Relaxed crystal structures

AgP4Br (P-1), relaxed in r2SCAN:
{"group": "P-1", "cell": {"a": 6.611, "b": 4.587, "c": 9.793, "alpha": 108.54, "beta": 79.36, "gamma": 89.65}, "sites": [["P", "2i", 0.968, 0.1778, 0.1134], ["P", "2i", 0.2206, 0.4928, 0.1181], ["P", "2i", 0.4698, 0.1649, 0.1159], ["P", "2i", 0.7132, 0.4925, 0.1134], ["Ag", "2i", -0.0876, 1.1473, 0.3623], ["Br", "2i", 0.2491, 0.2428, 0.5005]]}

AgP4I (P-1), relaxed in r2SCAN:
{"group": "P-1", "cell": {"a": 6.652, "b": 4.655, "c": 10.046, "alpha": 106.69, "beta": 80.78, "gamma": 89.65}, "sites": [["P", "2i", 0.9725, 0.1701, 0.1089], ["P", "2i", 0.2251, 0.4809, 0.1139], ["P", "2i", 0.4752, 0.1577, 0.1106], ["P", "2i", 0.7187, 0.48, 0.1071], ["Ag", "2i", 0.9176, 0.1523, 0.3547], ["I", "2i", 0.2621, 0.2484, 0.5033]]}

AgP4Br (P21), relaxed in r2SCAN:
{"group": "P2_1", "cell": {"a": 6.609, "b": 4.588, "c": 9.13, "beta": 87.53}, "sites": [["P", "2a", 0.8673, 0.098, 0.1146], ["P", "2a", 0.1228, 0.4091, 0.1137], ["P", "2a", 0.3685, 0.0824, 0.1131], ["P", "2a", 0.6125, 0.4122, 0.1184], ["Ag", "2a", 0.8781, 0.9047, 0.3632], ["Br", "2a", 0.248, 0.9235, 0.4967]]}

AgAsP3Br (P21), relaxed in r2SCAN:
{"group": "P2_1", "cell": {"a": 6.796, "b": 4.621, "c": 9.1, "beta": 83.88}, "sites": [["P", "2a", 0.8662, 0.095, 0.118], ["P", "2a", 0.1133, 0.4086, 0.1118], ["P", "2a", 0.3501, 0.0824, 0.1098], ["As", "2a", 0.5983, 0.4249, 0.1393], ["Ag", "2a", 0.8969, 0.8728, 0.3582], ["Br", "2a", 0.2417, 0.9026, 0.4943]]}

AgP4Br (P21), relaxed in r2SCAN:
{"group": "P2_1", "cell": {"a": 6.61, "b": 4.588, "c": 9.634, "beta": 109.06}, "sites": [["P", "2a", 0.1789, 0.098, 0.1158], ["P", "2a", 0.4364, 0.4103, 0.1197], ["P", "2a", 0.679, 0.0836, 0.1117], ["P", "2a", 0.9236, 0.4122, 0.1131], ["Ag", "2a", 0.3078, 0.9031, 0.3647], ["Br", "2a", 0.7498, 0.9226, 0.4976]]}
